Relaxed structures: amorphous Ge89Ti11 oxide

A learned potential made each cell by melting and quenching, and DFT then relaxed it at 0 K.

A cell of the glass, with its volume free (Ge30O68Ti4), relaxed in r2SCAN+rVV10:
102
Lattice="11.524 0 0 0 11.524 0 0 0 11.524" pbc="T T T"
Ti 3.69 8.766 0.192
O 4.768 4.466 0.411
Ge 3.387 5.513 0.412
O 8.006 9.99 0.438
O 10.573 11.335 0.351
O 10.446 8.484 0.485
O 6.815 1.264 0.728
O 5.241 9.554 0.684
O 7.509 4.612 0.794
O 3.862 7.127 0.856
Ge 9.673 9.973 0.961
Ge 5.125 1.008 1.198
O 6.928 7.369 1.161
O 2.332 9.349 1.308
Ge 6.784 9.083 1.354
O 3.831 2.135 1.533
O 2.345 4.736 1.551
Ge 7.712 5.976 1.907
O 9.464 6.211 1.964
O 0.567 7.312 2.17
Ti 3.087 3.413 2.563
Ge 1.57 8.645 2.718
O 9.596 9.918 2.671
O 5.284 0.234 2.752
O 6.908 9.528 3.043
O 10.165 2.659 3.067
Ge 10.779 6.568 3.073
O 8.198 0.584 3.231
O 7.296 3.205 3.293
O 1.577 2.827 3.396
O 6.948 5.794 3.448
O 4.467 4.126 3.473
Ge 6.751 11.193 3.567
O 0.658 9.83 3.664
Ge 8.62 2.18 3.779
O 11.44 5.146 3.795
Ge 0.02 3.408 3.883
O 2.63 7.886 3.86
Ge 10.509 9.452 4.06
Ti 6.122 4.274 4.188
O 10.308 7.719 4.34
O 4.795 9.193 5.02
Ge 3.538 8.012 5.316
O 9.759 10.438 5.284
O 6.485 11.313 5.296
O 4.092 6.348 5.399
O 8.789 2.209 5.536
O 5.861 2.962 5.512
O 11.483 3.072 5.607
O 6.41 5.492 6.027
O 3.675 0.072 6.113
O 9.308 4.915 6.096
Ge 5.105 10.551 6.061
Ge 9.931 3.264 6.364
Ge 4.818 5.882 6.939
O 2.858 8.559 6.882
Ge 7.863 5.218 7.012
Ge 9.669 10.444 7.02
Ge 5.938 3.001 7.228
O 2.688 2.628 7.268
O 11.281 9.802 7.412
Ge 3.587 1.123 7.499
O 9.412 0.522 7.648
O 8.234 9.617 7.573
O 5.438 10.164 7.736
O 7.47 3.66 7.801
O 4.751 4.253 7.751
O 5.285 1.538 7.901
O 3.118 5.959 7.873
O 5.19 7.342 7.889
O 8.058 6.62 7.999
O 10.145 3.112 8.083
Ge 3.426 7.702 8.343
Ti 2.796 3.972 8.477
O 1.029 4.535 8.625
Ge 6.917 10.053 8.661
O 1.252 7.522 8.777
O 2.926 0.323 8.906
Ge 9.935 1.603 8.919
Ge 0.163 8.942 8.865
O 10.157 8.237 9.305
O 11.493 1.05 9.452
Ge 7.253 7.008 9.51
O 7.067 0.007 9.566
Ge 1.036 5.943 9.635
O 6.813 8.678 9.761
O 3.14 2.916 9.949
O 6.078 5.775 9.935
O 3.511 8.506 9.893
O 0.872 9.932 10.111
O 6.345 2.939 10.174
O 8.924 1.825 10.322
Ge 3.09 1.217 10.427
O 2.62 5.65 10.371
Ge 7.228 1.439 10.549
O 8.502 6.586 10.702
O 11.298 6.068 10.814
Ge 10.054 7.31 10.802
Ge 0.381 11.494 10.758
O 4.503 0.461 11.149
Ge 6.292 4.451 11.082
O 1.759 0.749 11.482

A cell of the glass, with its volume free (Ge30O66Ti3), relaxed in r2SCAN+rVV10:
99
Lattice="11.6973 0 0 0 11.6973 0 0 0 11.6973" pbc="T T T"
Ge 7.713 3.859 0.371
Ge 0.745 6.711 0.443
O 7.5 11.354 0.468
O 5.209 9.765 0.711
O 3.725 2.678 0.769
O 1.595 5.217 0.894
O 1.348 0.877 1.026
Ge 4.432 4.273 1.02
O 6.177 4.285 1.045
O 3.636 7.562 1.43
Ge 2.581 1.837 1.808
O 8.741 3.775 1.792
O 0.577 7.837 1.784
Ge 4.763 8.75 2.077
O 8.619 6.598 2.174
Ge 7.567 11.091 2.187
O 11.129 5.06 2.274
O 8.388 9.55 2.374
Ge 1.125 4.608 2.478
O 3.854 4.787 2.595
O 6.129 7.776 2.575
O 3.325 0.555 2.725
O 8.377 0.88 2.659
Ge 9.433 5.128 2.668
O 1.615 2.973 2.757
Ge 7.822 7.976 2.932
O 5.967 10.977 2.897
O 3.89 9.586 3.381
Ge 0.622 7.374 3.468
Ge 4.804 0.379 3.614
O 5.44 2.032 3.638
O 1.591 5.883 3.633
O 10.69 7.303 4.088
Ti 4.007 5.424 4.319
Ge 8.482 1.283 4.362
O 9.406 4.775 4.374
O 1.453 8.541 4.445
O 10.114 1.879 4.588
O 4.1 7.192 4.591
O 8.046 7.931 4.665
Ge 3.176 8.673 4.71
O 5.588 4.645 4.81
Ge 5.974 2.97 5.038
O 0.405 3.65 5.044
O 7.84 11.459 4.998
O 7.693 2.684 5.065
Ge 10.336 3.516 5.17
O 4.504 11.579 5.277
Ge 9.655 7.879 5.382
O 2.701 1.985 5.643
O 2.935 4.886 5.678
O 10.002 9.526 5.857
Ge 1.321 2.807 6.314
Ge 4.026 1.136 6.413
O 3.159 9.252 6.362
Ti 8.707 10.675 6.415
O 5.322 2.314 6.538
O 0.365 6.13 6.582
O 10.056 3.966 6.849
O 9.442 6.844 6.763
O 0.329 1.499 6.86
O 9.385 0.532 6.965
Ge 1.955 5.497 6.999
Ge 10.535 5.602 7.305
O 1.603 3.904 7.696
Ge 2.331 8.508 7.745
O 2.81 6.797 7.812
O 7.832 9.833 7.762
Ge 10.746 1.042 7.913
O 3.604 0.517 7.968
O 0.624 8.599 8.077
O 11.351 11.23 8.543
O 10.592 5.636 9.02
O 2.874 9.567 9.03
O 10.149 2.22 9.054
Ge 3.779 11.045 9.237
Ti 11.575 9.698 9.372
Ge 8.304 9.895 9.457
O 5.411 10.572 9.631
O 9.884 9.171 9.676
O 8.397 11.644 9.699
O 0.819 1.519 10.173
O 4.709 7.824 10.41
O 7.329 8.903 10.524
Ge 10.974 2.203 10.609
Ge 10.145 5.241 10.638
O 3.157 0.067 10.698
Ge 5.644 9.257 10.784
O 1.909 7.298 10.941
O 0.66 10.352 10.918
O 8.431 5.044 10.954
Ge 1.469 0.181 11.134
Ge 8.392 0.816 11.22
O 7.559 2.355 11.182
O 11.028 3.827 11.214
O 4.059 5.315 11.36
O 10.829 6.604 11.494
Ge 3.579 6.99 11.452
O 10.068 1.136 11.681

A cell of the glass, with its volume free (Ge29O66Ti4), relaxed in r2SCAN+rVV10:
99
Lattice="11.2597 0 0 0 11.2597 0 0 0 11.2597" pbc="T T T"
Ge 8.656 7.595 0.19
O 10.835 3.91 0.383
Ge 3.8 4.723 0.36
O 4.368 8.378 0.479
O 0.82 7.681 0.596
Ge 0.496 2.548 0.96
O 6.241 10.302 0.997
Ge 5.965 8.591 1.18
O 1.62 10.597 1.164
O 10.533 1.373 1.329
O 7.095 3.007 1.262
Ge 10 5.181 1.259
Ge 4.825 11.255 1.405
Ge 1.005 9.047 1.644
O 8.868 7.819 1.907
O 5.265 1.492 2.134
O 3.721 4.712 2.114
O 8.494 5.019 2.113
O 8.08 0.482 2.306
O 10.713 9.524 2.28
O 1.418 2.976 2.389
O 11.112 5.8 2.489
Ge 6.958 1.841 2.667
O 4.146 10.304 2.724
Ge 9.564 1.276 2.778
O 6.198 7.995 2.82
O 1.897 8.7 3.132
O 8.632 2.721 3.327
Ti 2.613 3.923 3.334
Ge 7.86 7.756 3.357
Ge 8.451 4.623 3.83
Ge 2.889 9.948 3.843
O 10.599 0.458 3.895
Ge 10.291 9.182 3.922
O 8.565 9.163 4.201
Ti 0.011 5.745 4.299
O 6.685 1.417 4.417
O 3.488 2.711 4.404
O 1.704 5.071 4.406
O 8.184 6.407 4.377
O 2.046 0.158 4.504
O 6.848 4.225 4.493
O 10.888 7.6 4.597
O 10.026 4.503 4.658
O 3.528 9.184 5.273
O 11.186 9.82 5.328
Ge 0.093 0.383 5.519
Ge 2.834 1.503 5.472
O 4.471 0.486 5.699
O 0.945 2.101 5.654
Ge 5.922 1.633 5.916
Ge 6.458 4.644 6.15
O 9.866 0.884 6.387
Ge 4.559 10.012 6.419
O 5.752 6.198 6.541
O 6.022 9.071 6.458
O 5.485 3.212 6.567
Ti 11.137 8.171 6.565
O 11.022 6.279 6.667
O 1.092 0.038 7.064
O 7.922 4.519 7.1
O 6.554 0.677 7.236
O 2.935 2.017 7.207
Ge 1.274 2.552 7.432
O 1.424 8.56 7.401
Ge 6.269 7.615 7.483
O 9.918 8.941 7.56
O 1.298 4.267 7.73
O 3.701 10.256 7.918
Ge 1.951 10.107 8.02
Ge 9.954 1.1 8.095
Ge 11.218 5.332 8.133
O 7.867 7.556 8.155
O 0.116 1.965 8.627
O 8.515 2.099 8.553
Ge 8.306 3.874 8.663
O 5.083 7.854 8.721
O 9.935 4.408 8.845
Ge 8.642 9.103 8.802
Ti 7.238 0.466 8.915
O 9.176 11.051 8.963
O 7.068 9.939 9.077
O 0.308 6.511 9.356
O 1.54 10.52 9.666
O 2.74 7.61 9.771
O 7.119 4.093 9.913
O 6.411 1.353 10.238
Ge 4.415 7.435 10.239
O 9.378 8.74 10.359
Ge 1.513 6.693 10.574
O 4.864 5.849 10.814
Ge 2.169 0.183 11.005
O 1.582 1.842 11.038
Ge 6.268 2.938 10.996
O 4.523 3.238 11.031
O 2.138 5.127 11.125
O 9.488 6.102 11.125
O 3.899 0.213 11.188
O 6.908 7.684 11.251

A cell of the glass, with its volume free (Ge30O68Ti4), relaxed in r2SCAN+rVV10:
102
Lattice="12.0646 0 0 0 12.0646 0 0 0 12.0646" pbc="T T T"
O 5.178 11.536 0.01
O 9.575 9.228 0.067
O 1.8 3.132 0.225
Ge 1.438 11.847 0.185
Ti 2.29 8.745 0.319
O 11.904 0.441 0.448
O 4.429 2.164 0.462
Ti 3.48 3.706 0.59
Ge 8.605 1.898 1.013
Ge 4.325 0.529 1.107
O 7.822 3.436 1.368
O 2.681 12.061 1.402
O 7.472 0.629 1.452
O 5.054 6.92 1.515
Ge 9.694 9.445 1.784
Ge 11.055 0.39 1.973
O 10.035 1.801 2.042
O 2.74 8.703 2.083
O 3.679 4.455 2.233
O 9.981 11.103 2.24
O 11.097 8.498 2.282
O 8.186 8.97 2.532
Ge 4.33 8.178 2.573
O 4.98 0.596 2.729
O 5.364 9.582 2.679
Ge 4.809 5.671 2.773
Ge 6.695 0.707 3.027
O 0.306 0.318 3.113
Ge 7.497 3.742 3.078
O 6.248 4.91 3.338
Ge 6.933 9.712 3.487
O 8.891 4.498 3.77
O 7.129 2.193 3.856
O 4.168 6.944 3.88
Ge 11.537 8.366 3.974
O 7.199 11.38 3.953
O 0.676 7.074 4.15
O 10.912 2.946 4.619
O 0.192 9.796 4.639
Ge 0.565 11.48 4.589
O 10.029 8.215 4.835
O 2.291 11.459 4.834
O 6.82 8.789 4.959
Ge 9.745 4.109 5.237
O 1.567 2.213 5.562
O 11.629 0.307 5.744
Ge 11.894 2.06 5.739
Ge 1.464 6.797 5.691
O 10.505 5.58 5.825
O 7.801 6.392 5.833
O 2.087 5.172 5.908
O 4.473 10.024 5.876
O 5.062 5.341 5.994
Ti 9.474 7.054 6.099
Ge 3.106 10.999 6.312
O 2.795 7.784 6.387
Ge 5.949 9.262 6.399
O 8.622 3.582 6.482
Ge 3.59 4.844 6.798
Ge 6.356 6.212 6.813
O 0.344 7.552 6.914
O 3.627 0.455 6.994
Ge 2.515 1.809 7.011
O 3.659 3.124 7.057
O 11.342 2.811 7.245
O 6.957 10.429 7.22
O 5.8 7.795 7.35
O 1.943 10.251 7.419
Ge 1.702 8.534 7.6
O 9.476 7.675 7.804
Ge 8.354 4.249 8.089
O 1.285 1.214 8.166
O 6.908 5.246 8.177
O 3.738 5.547 8.418
Ge 11.741 1.812 8.63
O 9.694 5.105 8.846
O 10.343 0.81 8.909
Ge 7.045 10.663 8.935
O 8.139 2.871 9.097
O 7.378 0.249 9.313
Ge 9.706 6.797 9.301
O 1.753 8.211 9.309
O 2.76 3.049 9.622
O 5.491 10.177 9.599
Ti 8.763 1.322 9.688
O 8.383 9.797 9.662
Ge 2.99 4.79 9.799
O 1.323 5.373 9.783
O 11.199 7.236 10.085
O 12.02 2.626 10.155
Ge 0.836 6.991 10.213
O 8.465 7.154 10.5
Ge 1.583 2.338 10.727
O 1.998 0.636 10.83
Ge 8.241 8.793 11.089
O 3.832 4.925 11.326
Ge 5.305 9.964 11.333
O 9.042 1.592 11.449
O 3.884 9.008 11.59
O 1.4 7.266 11.842
O 6.725 9.1 11.918
O 1.219 10.143 12.013

A cell of the glass, with its volume free (Ge30O66Ti3), relaxed in r2SCAN+rVV10:
99
Lattice="11.4305 0 0 0 11.4305 0 0 0 11.4305" pbc="T T T"
O 10.568 4.34 0.095
O 8.732 10.392 0.211
Ge 8.978 3.684 0.514
O 5.642 5.233 0.522
O 8.189 7.538 0.511
Ge 5.628 10.843 0.525
O 3.931 10.519 0.922
O 9.078 1.999 1.004
O 1.653 5.97 1.106
O 1.076 3.209 1.33
O 11.27 10.363 1.27
Ti 2.862 7.238 1.371
O 2.117 8.934 1.737
Ge 9.595 10.329 1.729
Ti 0.336 4.934 1.789
O 10.46 6.265 2.03
Ge 9.065 7.306 2.032
O 6.557 10.954 1.998
O 8.484 4.266 2.105
Ge 4.927 5.052 2.108
O 3.592 3.924 2.185
O 1.828 0.327 2.313
O 4.206 6.642 2.382
Ge 1.077 10.186 2.466
Ge 8.901 1.761 2.737
O 9.41 8.879 2.671
O 4.605 1.282 2.809
O 9.267 0.069 2.969
O 7.823 6.773 3.143
Ge 6.123 0.59 3.345
O 7.278 1.892 3.43
O 6.022 4.597 3.384
Ge 7.694 5.073 3.447
Ge 3.034 0.852 3.451
O 1 4.678 3.45
Ge 2.556 3.895 3.626
O 10.001 2.73 3.683
O 0.58 9.572 4.022
O 2.445 2.27 4.277
O 3.184 10.812 4.417
O 0.006 0.731 4.847
O 3.403 4.898 4.78
O 5.952 11.141 4.855
O 8.434 4.756 5.009
Ge 10.569 2.2 5.259
O 4.736 8.517 5.319
Ge 4.525 10.258 5.404
Ge 0.005 10.516 5.382
O 0.182 3.375 5.948
O 6.453 6.392 6.043
O 9.95 9.884 6.179
O 9.187 1.833 6.305
Ge 3.727 4.679 6.469
Ge 7.905 5.518 6.501
O 5.117 3.602 6.644
Ge 5.181 7.419 6.646
O 0.901 10.339 6.916
O 4.032 10.698 7.03
O 3.941 6.289 7.096
O 8.835 6.734 7.343
O 2.479 3.994 7.438
Ge 8.395 2.511 7.711
Ti 0.785 3.442 7.686
O 7.85 4.192 7.658
Ge 10.807 9.841 7.747
O 6.833 1.747 7.969
O 0.516 1.665 8.11
O 5.323 8.487 8.066
Ge 5.428 2.778 8.154
O 10.933 4.653 8.202
O 2.542 8.362 8.296
Ge 3.871 9.481 8.267
O 4.12 1.644 8.512
O 11.094 8.299 8.507
O 10.202 10.937 8.958
O 9.357 2.218 9.146
Ge 8.556 6.871 9.075
Ge 10.744 1.136 9.265
Ge 1.173 8.044 9.366
O 8.365 8.604 9.366
O 5.296 3.89 9.513
O 6.919 6.264 9.499
O 3.665 10.509 9.763
O 1.071 3.751 9.909
Ge 11.216 5.17 9.87
O 1.086 6.416 9.944
Ge 3.967 0.936 10.072
O 9.77 6.213 10.101
Ge 6.414 4.871 10.428
O 1.327 9.375 10.56
O 7.808 3.854 10.701
O 11.381 1.3 10.878
O 5.492 0.865 10.954
O 2.693 1.554 11.044
Ge 7.889 8.992 10.996
O 6.203 9.484 11.02
Ge 1.198 2.514 11.18
O 3.541 7.871 11.226
Ge 2.913 9.525 11.319

A cell of the glass, with its volume free (Ge29O66Ti4), relaxed in r2SCAN+rVV10:
99
Lattice="11.731 0 0 0 11.731 0 0 0 11.731" pbc="T T T"
Ge 2.14 11.572 0.149
O 7.311 0.881 0.217
O 9.39 8.087 0.18
O 4.37 3.478 0.429
O 3.478 0.903 0.49
O 0.65 3.229 0.461
O 10.853 5.705 0.685
O 6.035 6.016 0.684
O 3.828 8.487 0.67
O 10.276 1.372 0.902
O 7.591 3.586 0.934
Ge 7.121 2.025 1.54
Ge 3.995 2.195 1.539
O 0.188 8.497 1.489
Ti 0.121 4.531 1.61
Ge 10.162 8.678 1.62
O 1.62 10.983 1.703
O 9.89 10.392 1.931
O 5.542 1.744 2.261
Ge 4.381 8.576 2.349
Ge 5.882 6.252 2.44
Ge 10.016 1.999 2.517
O 1.523 5.348 2.472
O 6.089 8.061 2.515
Ge 1.152 9.528 2.543
O 4.581 10.357 2.567
O 10.678 3.6 2.653
O 8.293 1.747 2.814
O 2.864 2.479 2.822
O 4.052 6.796 2.798
O 5.339 4.568 2.962
O 9.689 7.799 3.03
O 2.509 8.561 3.102
O 7.488 5.887 3.225
Ge 10.431 10.912 3.534
Ti 2.237 6.585 3.576
O 10.742 0.898 3.668
O 0.206 10.091 3.91
Ge 8.572 6.949 4.045
Ge 4.947 11.035 4.122
O 6.39 0.279 4.364
O 0.628 7.066 4.414
Ge 3.216 2.015 4.491
O 3.628 0.329 4.633
Ge 5.672 4.16 4.604
O 9.18 10.334 4.595
O 7.115 3.243 4.978
O 9.641 5.968 5.031
O 2.953 5.914 5.15
O 4.868 9.535 5.08
O 4.375 3.111 5.209
O 0.109 4.359 5.151
O 7.762 7.989 5.209
O 1.707 2.048 5.333
Ge 11.346 6.033 5.379
Ti 7.114 1.512 5.492
O 5.695 5.633 5.63
O 8.673 0.786 6.218
Ge 0.943 3.3 6.242
Ge 8.621 10.763 6.173
Ge 4.194 6.188 6.303
O 6.855 10.62 6.594
Ge 5.217 9.315 6.771
Ge 8.015 8.057 6.941
O 6.021 1.491 6.975
O 3.848 7.97 6.981
O 11.435 6.451 7.101
O 2.078 4.281 7.153
O 9.114 9.446 7.236
O 11.64 2.429 7.368
O 6.345 8.177 7.491
O 8.563 6.698 7.824
O 4.665 10.65 7.826
Ge 6.083 11.718 7.832
O 4.197 5.736 8.027
Ge 10.139 6.088 8.234
O 9.786 4.368 8.294
Ge 3.654 7.324 8.732
Ge 11.051 3.275 8.78
Ti 2.212 4.79 8.872
O 7.091 11.621 9.247
O 2.189 6.653 9.335
O 0.599 4.275 9.46
O 3.334 3.589 9.603
O 4.555 8.422 9.687
O 10.654 6.772 9.756
O 10.524 2.217 10.048
O 5.117 1.473 10.06
O 6.149 4.165 10.202
Ge 4.748 3.152 10.466
Ge 6.232 0.277 10.744
O 2.732 10.416 10.705
O 8.41 5.571 10.855
O 0.842 0.624 11.029
Ge 4.18 9.488 11.048
Ge 9.814 6.51 11.261
O 5.567 10.505 11.307
Ge 11.472 1.892 11.484
Ge 7.003 4.845 11.589
